Relaxed structures: Fm-3m Ir(100) on Cmc21 K2Se3(010)

8 cells of Ir(100) on 1 of K2Se3(010), with [010] along [001]; the film is strained by −0.5% and −1.1% in the plane and +0.7% along its normal. The learned potential PET-MAD placed the film on the substrate, for up to three pairs of terminations. DFT then relaxed up to 6 Å on each side of the interface, with the rest of the substrate held and the rest of the film rigid, and the same atoms of each slab alone.

The interface (Ir56K20Se30), relaxed in r2SCAN+rVV10:
106
Lattice="7.5783 0 0 0 7.6256 0 0 0 51.2" pbc="T T F"
Se 5.345 3.825 6.533
Se 6.534 1.881 7.174
Se 6.546 5.753 7.197
K 1.597 3.813 7.59
K 4.036 0 7.979
K 0.028 0.011 9.749
K 5.506 3.814 9.78
Se 2.672 1.937 10.319
Se 2.664 5.692 10.31
Se 1.284 3.814 10.864
Se 5.038 0 11.747
Se 6.445 1.866 12.278
Se 6.445 5.759 12.278
K 1.68 0 12.899
K 3.807 3.813 13.066
K 0.018 3.813 14.786
K 5.469 0 14.953
Se 2.656 1.866 15.574
Se 2.656 5.759 15.574
Se 1.249 0 16.105
Se 5.038 3.813 16.927
Se 6.445 1.946 17.458
Se 6.445 5.679 17.458
K 1.68 3.813 18.079
K 3.807 0 18.247
K 0.018 0 19.966
K 5.469 3.813 20.134
Se 2.656 1.946 20.755
Se 2.656 5.679 20.755
Se 1.249 3.813 21.286
Se 5.038 0 22.108
Se 6.445 1.866 22.639
Se 6.445 5.759 22.639
K 1.68 0 23.259
K 3.807 3.813 23.427
K 0.018 3.813 25.147
K 5.469 0 25.314
Se 2.656 1.866 25.935
Se 2.656 5.759 25.935
Se 1.213 7.589 26.511
Se 4.936 3.751 27.132
Se 6.465 5.67 27.63
Se 6.406 1.956 27.748
K 3.901 0.087 28.521
K 1.585 3.716 28.477
K 0.221 7.173 30.109
K 5.299 4.253 30.21
Se 3.139 2.195 31.498
Se 3.097 6.053 31.515
Se 7.005 2.201 31.575
Ir 3.17 0.309 33.14
Ir 5.069 2.227 33.131
Ir 3.172 4.135 33.122
Ir 6.952 0.277 33.205
Ir 1.274 2.221 33.172
Ir 6.961 4.173 33.185
Ir 1.217 6.035 33.178
Ir 5.109 6.039 33.177
Ir 3.177 2.226 35.016
Ir 6.952 2.228 35.042
Ir 3.167 6.033 35.025
Ir 6.953 6.034 35.029
Ir 1.272 0.312 35.078
Ir 5.06 0.315 35.082
Ir 1.274 4.131 35.083
Ir 5.064 4.134 35.066
Ir 3.166 0.316 36.991
Ir 6.956 0.324 36.989
Ir 1.27 2.222 36.992
Ir 5.065 2.224 36.998
Ir 3.168 4.131 36.992
Ir 6.955 4.123 36.99
Ir 1.28 6.036 36.984
Ir 5.051 6.036 36.988
Ir 1.272 0.317 38.913
Ir 5.062 0.317 38.913
Ir 3.167 2.224 38.913
Ir 6.956 2.224 38.913
Ir 1.272 4.13 38.913
Ir 5.062 4.13 38.913
Ir 3.167 6.036 38.913
Ir 6.956 6.036 38.913
Ir 3.167 0.316 40.855
Ir 6.956 0.316 40.855
Ir 1.272 2.223 40.855
Ir 5.062 2.223 40.855
Ir 3.167 4.129 40.855
Ir 6.956 4.129 40.855
Ir 1.272 6.035 40.855
Ir 5.062 6.035 40.855
Ir 1.274 0.315 42.792
Ir 5.064 0.315 42.792
Ir 3.169 2.222 42.792
Ir 6.958 2.222 42.792
Ir 1.274 4.128 42.792
Ir 5.064 4.128 42.792
Ir 3.169 6.034 42.792
Ir 6.958 6.034 42.792
Ir 3.171 0.315 44.633
Ir 6.961 0.315 44.633
Ir 1.277 2.221 44.633
Ir 5.066 2.221 44.633
Ir 3.171 4.128 44.633
Ir 6.961 4.128 44.633
Ir 1.277 6.034 44.633
Ir 5.066 6.034 44.633

The strained slab of Fm-3m Ir(100) alone (Ir56), relaxed in r2SCAN+rVV10:
56
Lattice="7.5783 0 0 0 7.6256 0 0 0 25.6" pbc="T T F"
Ir 3.164 0.324 7.097
Ir 6.953 0.324 7.097
Ir 1.269 2.23 7.097
Ir 5.059 2.23 7.097
Ir 3.164 4.136 7.097
Ir 6.953 4.136 7.097
Ir 1.269 6.043 7.097
Ir 5.059 6.043 7.097
Ir 1.269 0.324 8.924
Ir 5.058 0.324 8.924
Ir 3.164 2.23 8.924
Ir 6.953 2.23 8.924
Ir 1.269 4.136 8.924
Ir 5.058 4.136 8.924
Ir 3.164 6.043 8.924
Ir 6.953 6.043 8.924
Ir 3.164 0.324 10.896
Ir 6.953 0.323 10.896
Ir 1.269 2.23 10.896
Ir 5.058 2.23 10.896
Ir 3.164 4.136 10.897
Ir 6.953 4.136 10.896
Ir 1.269 6.043 10.896
Ir 5.058 6.043 10.896
Ir 1.269 0.324 12.8
Ir 5.058 0.324 12.8
Ir 3.164 2.23 12.8
Ir 6.953 2.23 12.8
Ir 1.269 4.136 12.8
Ir 5.058 4.136 12.8
Ir 3.164 6.043 12.8
Ir 6.953 6.043 12.8
Ir 3.164 0.323 14.742
Ir 6.953 0.323 14.742
Ir 1.269 2.229 14.742
Ir 5.058 2.229 14.742
Ir 3.164 4.135 14.742
Ir 6.953 4.135 14.742
Ir 1.269 6.042 14.742
Ir 5.058 6.042 14.742
Ir 1.271 0.322 16.679
Ir 5.06 0.322 16.679
Ir 3.166 2.228 16.679
Ir 6.955 2.228 16.679
Ir 1.271 4.134 16.679
Ir 5.06 4.134 16.679
Ir 3.166 6.041 16.679
Ir 6.955 6.041 16.679
Ir 3.168 0.321 18.52
Ir 6.957 0.321 18.52
Ir 1.274 2.228 18.52
Ir 5.063 2.228 18.52
Ir 3.168 4.134 18.52
Ir 6.957 4.134 18.52
Ir 1.274 6.04 18.52
Ir 5.063 6.04 18.52

The interface (Ir56K20Se30), relaxed in r2SCAN+rVV10:
106
Lattice="7.5783 0 0 0 7.6256 0 0 0 51.84" pbc="T T F"
K 0.161 3.813 6.787
K 5.299 7.622 6.841
Se 2.682 1.891 7.338
Se 2.674 5.745 7.35
Se 1.299 0.01 7.848
Se 5.039 3.814 8.73
Se 6.448 1.935 9.241
Se 6.443 5.692 9.248
K 1.735 3.814 9.93
K 3.77 0.004 10.086
K 0.018 0 11.788
K 5.469 3.813 11.955
Se 2.656 1.946 12.576
Se 2.656 5.679 12.576
Se 1.249 3.813 13.107
Se 5.038 0 13.929
Se 6.445 1.866 14.46
Se 6.445 5.759 14.46
K 1.68 0 15.081
K 3.807 3.813 15.248
K 0.018 3.813 16.968
K 5.469 0 17.136
Se 2.656 1.866 17.756
Se 2.656 5.759 17.756
Se 1.249 0 18.288
Se 5.038 3.813 19.109
Se 6.445 1.946 19.641
Se 6.445 5.679 19.641
K 1.68 3.813 20.261
K 3.807 0 20.429
K 0.018 0 22.148
K 5.469 3.813 22.316
Se 2.656 1.946 22.937
Se 2.656 5.679 22.937
Se 1.249 3.813 23.468
Se 5.038 0 24.29
Se 6.445 1.866 24.821
Se 6.445 5.759 24.821
K 1.68 0 25.442
K 3.807 3.813 25.609
K 0.039 3.786 27.239
K 5.51 7.591 27.473
Se 2.674 1.736 28.007
Se 2.811 5.668 28.018
Se 4.767 4.64 28.867
Se 0.646 1.049 28.996
K 2.105 3.63 30.543
K 3.34 7.423 30.565
Se 6.567 1.96 31.943
Se 6.598 5.776 31.939
Ir 6.591 0.057 33.565
Ir 0.955 1.964 33.6
Ir 4.639 1.962 33.593
Ir 6.588 3.87 33.563
Ir 0.96 5.776 33.591
Ir 4.645 5.777 33.599
Ir 2.797 0.059 33.672
Ir 2.804 3.871 33.667
Ir 6.587 1.963 35.449
Ir 6.592 5.775 35.45
Ir 0.893 0.055 35.481
Ir 4.705 0.058 35.478
Ir 2.796 1.965 35.475
Ir 0.896 3.871 35.476
Ir 4.707 3.868 35.48
Ir 2.803 5.777 35.473
Ir 2.8 0.057 37.407
Ir 6.589 0.056 37.436
Ir 0.898 1.963 37.413
Ir 4.702 1.963 37.413
Ir 2.801 3.87 37.407
Ir 6.591 3.869 37.436
Ir 0.898 5.775 37.413
Ir 4.703 5.776 37.413
Ir 0.906 0.056 39.336
Ir 4.695 0.056 39.336
Ir 2.801 1.963 39.336
Ir 6.59 1.963 39.336
Ir 0.906 3.869 39.336
Ir 4.695 3.869 39.336
Ir 2.801 5.776 39.336
Ir 6.59 5.776 39.336
Ir 2.801 0.056 41.277
Ir 6.59 0.056 41.277
Ir 0.906 1.962 41.277
Ir 4.695 1.962 41.277
Ir 2.801 3.868 41.277
Ir 6.59 3.868 41.277
Ir 0.906 5.775 41.277
Ir 4.695 5.775 41.277
Ir 0.908 0.055 43.214
Ir 4.697 0.055 43.214
Ir 2.803 1.961 43.214
Ir 6.592 1.961 43.214
Ir 0.908 3.867 43.214
Ir 4.697 3.867 43.214
Ir 2.803 5.774 43.214
Ir 6.592 5.774 43.214
Ir 2.805 0.054 45.056
Ir 6.594 0.054 45.056
Ir 0.91 1.961 45.056
Ir 4.7 1.961 45.056
Ir 2.805 3.867 45.056
Ir 6.594 3.867 45.056
Ir 0.91 5.773 45.056
Ir 4.7 5.773 45.056
